Relaxed surfaces of Hf5TaC6 (C2/m)

Miller indices refer to the conventional cell with roughly a = 5.7 Å, b = 9.8 Å, c = 5.7 Å, beta = 109.5°. A slab's termination, or an adsorbate's site, needn't be the most stable one. Unless it was free, the lattice is the bulk crystal's, which may come from another functional.

A (131) slab (24 C, 20 Hf and 4 Ta atoms), relaxed in RPBE:
48
Lattice="7.3397 0 0 2.9347 8.8101 0 0 0 22.0402" pbc="T T F"
C 0.734 2.205 7.49
C 3.684 3.723 7.516
C 6.554 5.16 7.525
C 2.252 6.589 7.512
C 5.127 8.025 7.514
C 5.135 0.732 7.566
Hf 2.938 1.468 7.61
Hf 5.866 2.951 7.613
Hf 1.48 4.413 7.624
Hf 7.325 7.335 7.617
Hf 2.942 8.796 7.611
Ta 4.402 5.874 7.727
C 7.305 0.014 9.843
C 2.97 1.457 9.84
C 5.863 2.901 9.848
C 4.402 5.873 9.825
C 7.349 7.375 9.846
Ta 5.141 0.738 9.869
Hf 0.735 2.203 9.874
Hf 3.666 3.657 9.886
C 1.467 4.405 9.885
Hf 6.618 5.131 9.89
Hf 9.529 6.611 9.889
Hf 5.138 8.091 9.886
Hf 7.327 0.008 12.15
C 5.139 0.735 12.155
Hf 2.94 1.482 12.154
C 8.082 2.239 12.192
Hf 5.87 2.937 12.166
C 3.635 3.682 12.2
Ta 8.804 4.402 12.171
C 6.641 5.126 12.197
Hf 4.402 5.859 12.154
C 2.191 6.575 12.194
Hf 7.351 7.338 12.151
C 5.138 8.077 12.215
Ta 5.138 8.076 14.314
Hf 5.125 0.727 14.416
Hf 0.739 2.189 14.427
Hf 3.668 3.672 14.43
Hf 6.598 5.154 14.429
Hf 2.216 6.615 14.423
C 2.921 1.417 14.525
C 5.872 2.935 14.55
C 1.47 4.408 14.475
C 4.413 5.925 14.526
C 7.288 7.361 14.528
C 2.987 8.79 14.515

A (131) slab with N added as an adsorbate (24 C, 20 Hf, 1 N and 4 Ta atoms), relaxed in RPBE with the first 24 atoms held:
49
Lattice="7.3397 0 0 2.9347 8.8101 0 0 0 22.0402" pbc="T T F"
C 0.734 2.205 6.24
C 5.135 0.732 6.316
C 3.684 3.723 6.266
C 6.554 5.16 6.275
C 2.252 6.589 6.262
C 5.127 8.025 6.264
Hf 2.938 1.468 6.36
Hf 5.866 2.951 6.363
Hf 1.48 4.413 6.374
Hf 7.325 7.335 6.367
Hf 2.942 8.796 6.361
Ta 4.402 5.874 6.477
C 7.305 0.014 8.593
Ta 5.141 0.738 8.619
C 2.97 1.457 8.59
Hf 0.735 2.203 8.624
C 5.863 2.901 8.598
Hf 3.666 3.657 8.636
C 1.467 4.405 8.635
Hf 6.618 5.131 8.64
C 4.402 5.873 8.575
Hf 9.529 6.611 8.639
C 7.349 7.375 8.596
Hf 5.138 8.091 8.636
Hf 7.328 0.009 10.899
C 5.135 0.736 10.903
Hf 2.944 1.48 10.9
C 8.069 2.216 10.944
Hf 5.865 2.937 10.921
C 6.618 5.135 10.948
Hf 4.407 5.861 10.91
C 2.202 6.599 10.95
Hf 7.349 7.342 10.899
C 3.656 3.673 10.952
Ta 8.801 4.402 10.973
C 5.143 8.079 10.962
C 8.805 4.407 13.025
Ta 5.156 8.088 13.058
Hf 5.121 0.72 13.158
Hf 0.722 2.144 13.21
Hf 3.701 3.652 13.209
Hf 6.562 5.176 13.209
Hf 2.242 6.658 13.206
C 2.916 1.402 13.264
C 5.844 2.935 13.288
C 4.43 5.926 13.265
C 7.279 7.371 13.266
C 2.979 8.791 13.271
N 1.488 4.405 14.342

A (131) slab with N added as an adsorbate (24 C, 20 Hf, 1 N and 4 Ta atoms), relaxed in RPBE with the first 24 atoms held:
49
Lattice="7.3397 0 0 2.9347 8.8101 0 0 0 22.0402" pbc="T T F"
C 0.734 2.205 6.24
C 5.135 0.732 6.316
C 3.684 3.723 6.266
C 6.554 5.16 6.275
C 2.252 6.589 6.262
C 5.127 8.025 6.264
Hf 2.938 1.468 6.36
Hf 5.866 2.951 6.363
Hf 1.48 4.413 6.374
Hf 7.325 7.335 6.367
Hf 2.942 8.796 6.361
Ta 4.402 5.874 6.477
C 7.305 0.014 8.593
Ta 5.141 0.738 8.619
C 2.97 1.457 8.59
Hf 0.735 2.203 8.624
C 5.863 2.901 8.598
Hf 3.666 3.657 8.636
C 1.467 4.405 8.635
Hf 6.618 5.131 8.64
C 4.402 5.873 8.575
Hf 9.529 6.611 8.639
C 7.349 7.375 8.596
Hf 5.138 8.091 8.636
Hf 7.323 0.018 10.906
C 5.129 0.733 10.899
Hf 2.931 1.482 10.902
C 0.748 2.243 10.932
Hf 5.874 2.928 10.945
Ta 8.801 4.405 10.9
Hf 4.405 5.863 10.894
C 2.194 6.577 10.933
Hf 7.358 7.354 10.888
C 3.625 3.686 10.958
C 6.645 5.133 10.959
C 5.135 8.079 10.956
Ta 5.116 8.065 13.055
Hf 5.093 0.684 13.2
Hf 0.772 2.161 13.206
Hf 3.587 3.697 13.167
C 1.485 4.41 13.219
Hf 6.633 5.238 13.167
Hf 2.228 6.618 13.155
C 3.024 8.735 13.221
C 2.914 1.412 13.278
C 5.863 2.957 13.284
C 4.421 5.913 13.272
C 7.294 7.354 13.281
N 6.18 2.315 14.405

A (10-1) slab (24 C, 20 Hf and 4 Ta atoms), relaxed in RPBE:
48
Lattice="6.5648 0 0 0 9.8486 0 0 0 22.0401" pbc="T T F"
C 3.286 0 7.486
C 0.035 3.324 7.512
C 3.243 3.326 7.52
C 0.035 6.524 7.512
C 3.243 6.522 7.52
C 6.557 0 7.563
Hf 4.922 1.646 7.609
Hf 1.638 1.655 7.611
Hf 4.92 4.924 7.631
Hf 1.638 8.193 7.611
Hf 4.922 8.203 7.609
Ta 1.64 4.924 7.726
C 1.613 1.614 9.842
C 4.945 1.619 9.839
C 1.641 4.924 9.827
C 1.613 8.235 9.842
C 4.945 8.229 9.839
Ta 0.001 0 9.869
Hf 3.278 0 9.87
Hf 3.29 3.269 9.89
Hf 6.553 3.279 9.888
C 4.919 4.924 9.892
Hf 3.29 6.58 9.89
Hf 6.553 6.57 9.888
C 0 0 12.148
C 3.278 0 12.214
Hf 4.931 1.646 12.153
Hf 1.629 1.655 12.15
C 3.306 3.311 12.198
C 6.538 3.305 12.201
Hf 1.641 4.924 12.17
Ta 4.918 4.924 12.171
C 3.306 6.538 12.198
C 6.538 6.543 12.201
Hf 1.629 8.193 12.15
Hf 4.931 8.203 12.153
Ta 3.28 0 14.314
Hf 6.564 0 14.409
Hf 3.281 3.269 14.429
Hf 6.562 3.278 14.431
Hf 3.281 6.58 14.429
Hf 6.562 6.57 14.431
C 1.676 1.598 14.521
C 4.884 1.6 14.528
C 4.927 4.924 14.477
C 4.884 8.248 14.528
C 1.676 8.251 14.521
C 1.633 4.924 14.554

A (10-1) slab with N added as an adsorbate (24 C, 20 Hf, 1 N and 4 Ta atoms), relaxed in RPBE with the first 24 atoms held:
49
Lattice="6.5648 0 0 0 9.8486 0 0 0 22.0401" pbc="T T F"
C 3.286 0 6.236
C 6.557 0 6.313
C 0.035 3.324 6.262
C 3.243 3.326 6.27
C 0.035 6.524 6.262
C 3.243 6.522 6.27
Hf 4.922 1.646 6.359
Hf 1.638 1.655 6.361
Hf 4.92 4.924 6.381
Hf 1.638 8.193 6.361
Hf 4.922 8.203 6.359
Ta 1.64 4.924 6.476
Ta 0.001 0 8.619
Hf 3.278 0 8.62
C 1.613 1.614 8.592
C 4.945 1.619 8.589
Hf 3.29 3.269 8.64
Hf 6.553 3.279 8.638
C 1.641 4.924 8.577
C 4.919 4.924 8.642
Hf 3.29 6.58 8.64
Hf 6.553 6.57 8.638
C 1.613 8.235 8.592
C 4.945 8.229 8.589
Hf 1.63 1.649 10.889
Hf 4.932 1.642 10.894
C 3.294 3.295 10.949
Hf 1.644 4.926 10.924
C 3.288 6.548 10.944
C 6.558 6.554 10.948
Hf 1.629 8.183 10.902
Hf 4.932 8.198 10.904
C 0.003 9.847 10.894
C 6.55 3.289 10.955
Ta 4.92 4.93 10.983
C 3.28 9.845 10.96
C 4.924 4.924 13.068
Ta 3.3 9.84 13.057
Hf 6.562 0.003 13.152
Hf 0.041 3.238 13.189
Hf 3.239 3.224 13.186
Hf 0.025 6.597 13.222
Hf 3.268 6.606 13.217
C 4.877 8.294 13.248
C 1.663 1.624 13.251
C 4.883 1.607 13.285
C 1.638 4.928 13.286
C 1.674 8.25 13.28
N 4.949 5.265 14.35

A (10-1) slab with N added as an adsorbate (24 C, 20 Hf, 1 N and 4 Ta atoms), relaxed in RPBE with the first 24 atoms held:
49
Lattice="6.5648 0 0 0 9.8486 0 0 0 22.0401" pbc="T T F"
C 3.286 0 6.236
C 6.557 0 6.313
C 0.035 3.324 6.262
C 3.243 3.326 6.27
C 0.035 6.524 6.262
C 3.243 6.522 6.27
Hf 4.922 1.646 6.359
Hf 1.638 1.655 6.361
Hf 4.92 4.924 6.381
Hf 1.638 8.193 6.361
Hf 4.922 8.203 6.359
Ta 1.64 4.924 6.476
Ta 0.001 0 8.619
Hf 3.278 0 8.62
C 1.613 1.614 8.592
C 4.945 1.619 8.589
Hf 3.29 3.269 8.64
Hf 6.553 3.279 8.638
C 1.641 4.924 8.577
C 4.919 4.924 8.642
Hf 3.29 6.58 8.64
Hf 6.553 6.57 8.638
C 1.613 8.235 8.592
C 4.945 8.229 8.589
Hf 1.629 1.65 10.889
Hf 4.931 1.629 10.881
Ta 4.915 4.94 10.914
C 3.318 6.535 10.942
C 6.524 6.54 10.947
Hf 1.631 8.184 10.906
Hf 4.932 8.197 10.897
C 6.562 9.848 10.888
C 3.304 3.305 10.951
C 6.54 3.3 10.955
Hf 1.639 4.934 10.955
C 3.279 9.845 10.95
Hf 0.003 0.002 13.144
Ta 3.264 9.837 13.051
Hf 3.333 3.214 13.159
Hf 6.506 3.223 13.159
C 4.924 4.924 13.216
Hf 3.307 6.608 13.218
Hf 6.524 6.602 13.223
C 1.686 8.323 13.226
C 1.676 1.61 13.277
C 4.896 1.624 13.254
C 1.634 4.911 13.277
C 4.886 8.258 13.294
N 1.629 5.648 14.401

A (10-1) slab with N added as an adsorbate (24 C, 20 Hf, 1 N and 4 Ta atoms), relaxed in RPBE with the first 24 atoms held:
49
Lattice="6.5648 0 0 0 9.8486 0 0 0 22.0401" pbc="T T F"
C 3.286 0 6.236
C 6.557 0 6.313
C 0.035 3.324 6.262
C 3.243 3.326 6.27
C 0.035 6.524 6.262
C 3.243 6.522 6.27
Hf 4.922 1.646 6.359
Hf 1.638 1.655 6.361
Hf 4.92 4.924 6.381
Hf 1.638 8.193 6.361
Hf 4.922 8.203 6.359
Ta 1.64 4.924 6.476
Ta 0.001 0 8.619
Hf 3.278 0 8.62
C 1.613 1.614 8.592
C 4.945 1.619 8.589
Hf 3.29 3.269 8.64
Hf 6.553 3.279 8.638
C 1.641 4.924 8.577
C 4.919 4.924 8.642
Hf 3.29 6.58 8.64
Hf 6.553 6.57 8.638
C 1.613 8.235 8.592
C 4.945 8.229 8.589
Hf 1.635 1.647 10.909
Hf 4.932 1.642 10.888
C 3.307 3.311 10.936
C 6.532 3.308 10.939
Hf 1.638 4.922 10.905
Ta 4.916 4.898 10.893
C 6.541 6.543 10.949
Hf 1.636 8.216 10.927
Hf 4.928 8.208 10.897
C 6.56 9.847 10.896
C 3.294 0 10.952
C 3.302 6.537 10.951
Ta 3.351 0.036 13.108
Hf 6.525 0.028 13.187
C 1.652 1.681 13.237
Hf 0.003 3.271 13.168
Hf 3.266 3.268 13.167
C 4.913 4.931 13.225
Hf 3.325 6.515 13.16
Hf 6.504 6.509 13.153
C 4.872 1.593 13.287
C 1.628 4.93 13.3
C 1.649 8.207 13.313
C 4.884 8.251 13.272
N 1.763 9.035 14.358

A (131) slab with O added as an adsorbate (24 C, 20 Hf, 1 O and 4 Ta atoms), relaxed in RPBE with the first 24 atoms held:
49
Lattice="7.3397 0 0 2.9347 8.8101 0 0 0 22.0402" pbc="T T F"
C 0.734 2.205 6.24
C 5.135 0.732 6.316
C 3.684 3.723 6.266
C 6.554 5.16 6.275
C 2.252 6.589 6.262
C 5.127 8.025 6.264
Hf 2.938 1.468 6.36
Hf 5.866 2.951 6.363
Hf 1.48 4.413 6.374
Hf 7.325 7.335 6.367
Hf 2.942 8.796 6.361
Ta 4.402 5.874 6.477
C 7.305 0.014 8.593
Ta 5.141 0.738 8.619
C 2.97 1.457 8.59
Hf 0.735 2.203 8.624
C 5.863 2.901 8.598
Hf 3.666 3.657 8.636
C 1.467 4.405 8.635
Hf 6.618 5.131 8.64
C 4.402 5.873 8.575
Hf 9.529 6.611 8.639
C 7.349 7.375 8.596
Hf 5.138 8.091 8.636
Hf 7.314 0.003 10.901
C 5.133 0.737 10.903
Hf 2.942 1.485 10.897
C 8.081 2.241 10.93
Hf 5.867 2.927 10.904
C 3.629 3.679 10.945
Ta 1.468 4.399 10.916
Hf 4.4 5.858 10.902
C 9.524 6.567 10.941
Hf 7.365 7.346 10.92
C 6.635 5.128 10.955
C 5.139 8.076 10.96
Ta 5.067 8.097 13.043
C 0.118 0.019 13.21
Hf 5.127 0.741 13.208
Hf 0.744 2.191 13.16
Hf 3.652 3.666 13.177
C 8.805 4.411 13.219
Hf 6.559 5.091 13.166
Hf 2.209 6.597 13.209
C 2.921 1.42 13.272
C 5.856 2.923 13.296
C 4.384 5.914 13.265
C 7.226 7.334 13.378
O 8.094 7.721 14.459

A (131) slab with O added as an adsorbate (24 C, 20 Hf, 1 O and 4 Ta atoms), relaxed in RPBE with the first 24 atoms held:
49
Lattice="7.3397 0 0 2.9347 8.8101 0 0 0 22.0402" pbc="T T F"
C 0.734 2.205 6.24
C 5.135 0.732 6.316
C 3.684 3.723 6.266
C 6.554 5.16 6.275
C 2.252 6.589 6.262
C 5.127 8.025 6.264
Hf 2.938 1.468 6.36
Hf 5.866 2.951 6.363
Hf 1.48 4.413 6.374
Hf 7.325 7.335 6.367
Hf 2.942 8.796 6.361
Ta 4.402 5.874 6.477
C 7.305 0.014 8.593
Ta 5.141 0.738 8.619
C 2.97 1.457 8.59
Hf 0.735 2.203 8.624
C 5.863 2.901 8.598
Hf 3.666 3.657 8.636
C 1.467 4.405 8.635
Hf 6.618 5.131 8.64
C 4.402 5.873 8.575
Hf 9.529 6.611 8.639
C 7.349 7.375 8.596
Hf 5.138 8.091 8.636
Hf 0.008 0.016 10.925
C 5.144 0.734 10.897
Hf 2.927 1.48 10.911
C 8.077 2.239 10.941
Hf 5.869 2.941 10.905
C 3.635 3.685 10.937
Ta 8.799 4.389 10.9
C 6.634 5.121 10.938
Hf 4.404 5.858 10.9
C 9.527 6.575 10.95
Hf 7.349 7.341 10.892
C 5.139 8.065 10.963
Hf 5.073 0.751 13.137
Ta 5.174 8.032 13.106
C 2.982 1.481 13.217
Hf 0.737 2.2 13.211
Hf 3.665 3.665 13.164
C 8.791 4.399 13.237
Hf 6.584 5.133 13.171
Hf 9.508 6.543 13.152
C 5.87 2.938 13.293
C 4.406 5.939 13.276
C 7.245 7.352 13.258
C 10.234 8.775 13.354
O 0.844 0.286 14.427

A (10-1) slab with O added as an adsorbate (24 C, 20 Hf, 1 O and 4 Ta atoms), relaxed in RPBE with the first 24 atoms held:
49
Lattice="6.5648 0 0 0 9.8486 0 0 0 22.0401" pbc="T T F"
C 3.286 0 6.236
C 6.557 0 6.313
C 0.035 3.324 6.262
C 3.243 3.326 6.27
C 0.035 6.524 6.262
C 3.243 6.522 6.27
Hf 4.922 1.646 6.359
Hf 1.638 1.655 6.361
Hf 4.92 4.924 6.381
Hf 1.638 8.193 6.361
Hf 4.922 8.203 6.359
Ta 1.64 4.924 6.476
Ta 0.001 0 8.619
Hf 3.278 0 8.62
C 1.613 1.614 8.592
C 4.945 1.619 8.589
Hf 3.29 3.269 8.64
Hf 6.553 3.279 8.638
C 1.641 4.924 8.577
C 4.919 4.924 8.642
Hf 3.29 6.58 8.64
Hf 6.553 6.57 8.638
C 1.613 8.235 8.592
C 4.945 8.229 8.589
Hf 4.931 1.642 10.89
Hf 1.63 1.666 10.88
C 3.3 3.312 10.934
C 6.543 3.305 10.939
Hf 1.64 4.929 10.916
Ta 4.916 4.931 10.946
C 3.299 6.542 10.949
Hf 1.629 8.191 10.902
Hf 4.929 8.182 10.917
C 6.562 9.845 10.901
C 3.28 0 10.96
C 6.544 6.548 10.953
Ta 3.245 0.064 13.048
Hf 0.033 0.046 13.135
Hf 3.285 3.282 13.162
Hf 6.556 3.282 13.165
C 4.928 4.854 13.156
Hf 0.01 6.56 13.227
Hf 3.268 6.571 13.226
C 1.681 1.601 13.278
C 4.883 1.624 13.254
C 1.632 4.953 13.3
C 1.667 8.256 13.277
C 4.869 8.33 13.401
O 4.914 7.37 14.47

A (10-1) slab with O added as an adsorbate (24 C, 20 Hf, 1 O and 4 Ta atoms), relaxed in RPBE with the first 24 atoms held:
49
Lattice="6.5648 0 0 0 9.8486 0 0 0 22.0401" pbc="T T F"
C 3.286 0 6.236
C 6.557 0 6.313
C 0.035 3.324 6.262
C 3.243 3.326 6.27
C 0.035 6.524 6.262
C 3.243 6.522 6.27
Hf 4.922 1.646 6.359
Hf 1.638 1.655 6.361
Hf 4.92 4.924 6.381
Hf 1.638 8.193 6.361
Hf 4.922 8.203 6.359
Ta 1.64 4.924 6.476
Ta 0.001 0 8.619
Hf 3.278 0 8.62
C 1.613 1.614 8.592
C 4.945 1.619 8.589
Hf 3.29 3.269 8.64
Hf 6.553 3.279 8.638
C 1.641 4.924 8.577
C 4.919 4.924 8.642
Hf 3.29 6.58 8.64
Hf 6.553 6.57 8.638
C 1.613 8.235 8.592
C 4.945 8.229 8.589
C 0.003 0 10.893
Hf 4.923 1.645 10.916
Hf 1.654 1.654 10.922
C 3.301 3.318 10.943
C 6.542 3.308 10.94
Hf 1.639 4.928 10.914
Ta 4.907 4.931 10.898
C 3.302 6.536 10.942
C 6.535 6.544 10.946
Hf 1.634 8.193 10.896
Hf 4.927 8.2 10.884
C 3.277 9.836 10.957
Hf 6.509 3.319 13.15
Ta 3.298 9.799 13.105
Hf 6.515 9.823 13.126
C 4.961 1.616 13.205
Hf 3.279 3.284 13.212
C 4.903 4.937 13.244
Hf 3.269 6.569 13.173
Hf 6.551 6.565 13.17
C 1.598 1.622 13.341
C 1.622 4.93 13.297
C 1.671 8.263 13.279
C 4.851 8.256 13.275
O 2.524 1.536 14.426
